Relaxed crystal structures

Cr3BO6 (Pnma), relaxed in r2SCAN:
{"group": "Pnma", "cell": {"a": 9.86, "b": 8.386, "c": 4.425}, "sites": [["Cr", "4c", 0.0961, 0.25, 0.0226], ["Cr", "8d", 0.1276, 0.5695, 0.5013], ["B", "4c", 0.2791, 0.25, 0.579], ["O", "4c", 0.2774, 0.25, 0.2534], ["O", "4c", 0.4195, 0.25, 0.7162], ["O", "8d", 0.0329, 0.0819, 0.2658], ["O", "8d", 0.2114, 0.1095, 0.7276]]}

Mg3Fe3(PO4)4 (P1), relaxed in r2SCAN:
{"group": "P1", "cell": {"a": 5.127, "b": 7.602, "c": 8.304, "alpha": 90.21, "beta": 90.25, "gamma": 94.6}, "sites": [["Mg", "1a", 0, 0, 0], ["Mg", "1a", 0.0939, 0.1104, 0.6475], ["Mg", "1a", 0.504, 0.4977, 0.5018], ["Fe", "1a", 0.4153, 0.3769, 0.1487], ["Fe", "1a", 0.5934, 0.6163, 0.8551], ["Fe", "1a", 0.917, 0.8804, 0.3545], ["P", "1a", 0.0406, 0.6976, 0.6937], ["P", "1a", 0.467, 0.7979, 0.193], ["P", "1a", 0.537, 0.1986, 0.8062], ["P", "1a", 0.9687, 0.2983, 0.3115], ["O", "1a", 0.0514, 0.2384, 0.1414], ["O", "1a", 0.0578, 0.8588, 0.5817], ["O", "1a", 0.1824, 0.4394, 0.364], ["O", "1a", 0.1998, 0.8771, 0.1951], ["O", "1a", 0.3092, 0.6208, 0.6952], ["O", "1a", 0.3147, 0.063, 0.8582], ["O", "1a", 0.4462, 0.2593, 0.6385], ["O", "1a", 0.4472, 0.6368, 0.0793], ["O", "1a", 0.5583, 0.3567, 0.9243], ["O", "1a", 0.5544, 0.7421, 0.3636], ["O", "1a", 0.6812, 0.9358, 0.1369], ["O", "1a", 0.6996, 0.3746, 0.309], ["O", "1a", 0.8021, 0.1184, 0.8026], ["O", "1a", 0.8272, 0.5587, 0.6371], ["O", "1a", 0.9557, 0.7544, 0.8644], ["O", "1a", 0.9558, 0.142, 0.4291]]}

Mg3Fe3(PO4)4 (P1), relaxed in r2SCANh:
{"group": "P1", "cell": {"a": 5.122, "b": 7.599, "c": 8.281, "alpha": 90.23, "beta": 90.28, "gamma": 94.7}, "sites": [["Mg", "1a", 0, 0, 0], ["Mg", "1a", 0.0942, 0.1106, 0.6477], ["Mg", "1a", 0.5035, 0.498, 0.5017], ["Fe", "1a", 0.4141, 0.3774, 0.1483], ["Fe", "1a", 0.5941, 0.6161, 0.8553], ["Fe", "1a", 0.9161, 0.881, 0.3548], ["P", "1a", 0.0412, 0.6986, 0.6936], ["P", "1a", 0.4659, 0.7978, 0.1928], ["P", "1a", 0.5378, 0.1989, 0.8062], ["P", "1a", 0.9677, 0.2982, 0.3117], ["O", "1a", 0.05, 0.2376, 0.142], ["O", "1a", 0.0602, 0.8593, 0.5817], ["O", "1a", 0.1825, 0.4386, 0.3637], ["O", "1a", 0.2006, 0.8781, 0.1954], ["O", "1a", 0.3078, 0.6205, 0.6954], ["O", "1a", 0.3148, 0.0644, 0.8586], ["O", "1a", 0.4464, 0.2598, 0.6388], ["O", "1a", 0.4438, 0.6374, 0.0789], ["O", "1a", 0.5617, 0.3564, 0.9244], ["O", "1a", 0.5536, 0.7416, 0.363], ["O", "1a", 0.6814, 0.9345, 0.1367], ["O", "1a", 0.7, 0.3748, 0.309], ["O", "1a", 0.8013, 0.1178, 0.802], ["O", "1a", 0.8261, 0.561, 0.6372], ["O", "1a", 0.9565, 0.7557, 0.8641], ["O", "1a", 0.9544, 0.1426, 0.4296]]}

ZnNiSi2O6 (C2/c), relaxed in r2SCAN:
{"group": "C2/c", "cell": {"a": 9.658, "b": 9.002, "c": 5.265, "beta": 110.44}, "sites": [["Zn", "4e", 0, 0.239, 0.25], ["Ni", "4e", 0, 0.9034, 0.25], ["Si", "8f", 0.1967, 0.414, 0.7363], ["O", "8f", 0.1206, 0.2557, 0.6283], ["O", "8f", 0.1228, 0.0833, 0.1482], ["O", "8f", 0.1421, 0.4712, 0.9794]]}

Mn3Fe3(PO4)4 (P21), relaxed in r2SCAN:
{"group": "P2_1", "cell": {"a": 6.26, "b": 11.222, "c": 8.851, "beta": 100.09}, "sites": [["Mn", "2a", 0.0805, 0, 0.221], ["Mn", "2a", 0.3905, 0.5341, 0.5657], ["Mn", "2a", 0.413, 0.8341, 0.7683], ["Fe", "2a", 0.1283, 0.3023, 0.4226], ["Fe", "2a", 0.1316, 0.6132, 0.1343], ["Fe", "2a", 0.3705, 0.2213, 0.8636], ["P", "2a", 0.057, 0.3332, 0.102], ["P", "2a", 0.139, 0.0539, 0.5922], ["P", "2a", 0.362, 0.7807, 0.404], ["P", "2a", 0.4443, 0.504, 0.8944], ["O", "2a", 0.0136, 0.4601, 0.0339], ["O", "2a", 0.0748, 0.2446, 0.9735], ["O", "2a", 0.0717, 0.4787, 0.433], ["O", "2a", 0.1258, 0.1369, 0.7302], ["O", "2a", 0.1155, 0.7947, 0.8039], ["O", "2a", 0.1412, 0.1284, 0.4446], ["O", "2a", 0.1601, 0.8561, 0.3586], ["O", "2a", 0.2353, 0.5081, 0.773], ["O", "2a", 0.2668, 0.3339, 0.2243], ["O", "2a", 0.3467, 0.9804, 0.6248], ["O", "2a", 0.355, 0.7146, 0.5569], ["O", "2a", 0.3815, 0.0464, 0.1967], ["O", "2a", 0.3757, 0.6882, 0.2754], ["O", "2a", 0.4226, 0.3513, 0.5762], ["O", "2a", 0.4279, 0.5894, 0.0274], ["O", "2a", 0.4879, 0.3758, 0.9581]]}

Mn3Fe3(PO4)4 (P-1), relaxed in r2SCAN:
{"group": "P-1", "cell": {"a": 6.112, "b": 11.487, "c": 8.724, "alpha": 89.46, "beta": 99.38, "gamma": 89.88}, "sites": [["Mn", "2i", 0.1569, 0.1143, 0.0494], ["Mn", "2i", 0.3419, 0.6154, 0.954], ["Fe", "2i", 0.1706, 0.4116, 0.2664], ["Fe", "2i", 0.3275, 0.9188, 0.7249], ["Mn", "2i", 0.1274, 0.8082, 0.3693], ["Fe", "2i", 0.3707, 0.3096, 0.6278], ["P", "2i", 0.1941, 0.0884, 0.3927], ["P", "2i", 0.3077, 0.5851, 0.611], ["P", "2i", 0.1079, 0.362, 0.9071], ["P", "2i", 0.398, 0.8622, 0.0951], ["O", "2i", 0.239, 0.9676, 0.4704], ["O", "2i", 0.264, 0.4634, 0.5387], ["O", "2i", 0.1694, 0.1808, 0.5148], ["O", "2i", 0.3268, 0.6759, 0.4847], ["O", "2i", 0.1781, 0.9316, 0.0815], ["O", "2i", 0.323, 0.434, 0.9263], ["O", "2i", 0.1227, 0.276, 0.774], ["O", "2i", 0.3917, 0.7764, 0.2326], ["O", "2i", 0.1268, 0.6212, 0.7057], ["O", "2i", 0.3752, 0.1233, 0.297], ["O", "2i", 0.0991, 0.2926, 0.0592], ["O", "2i", 0.4031, 0.794, 0.9444], ["O", "2i", 0.1056, 0.5654, 0.1278], ["O", "2i", 0.3922, 0.063, 0.8736], ["O", "2i", 0.0163, 0.9131, 0.7324], ["O", "2i", 0.4812, 0.4147, 0.2653]]}
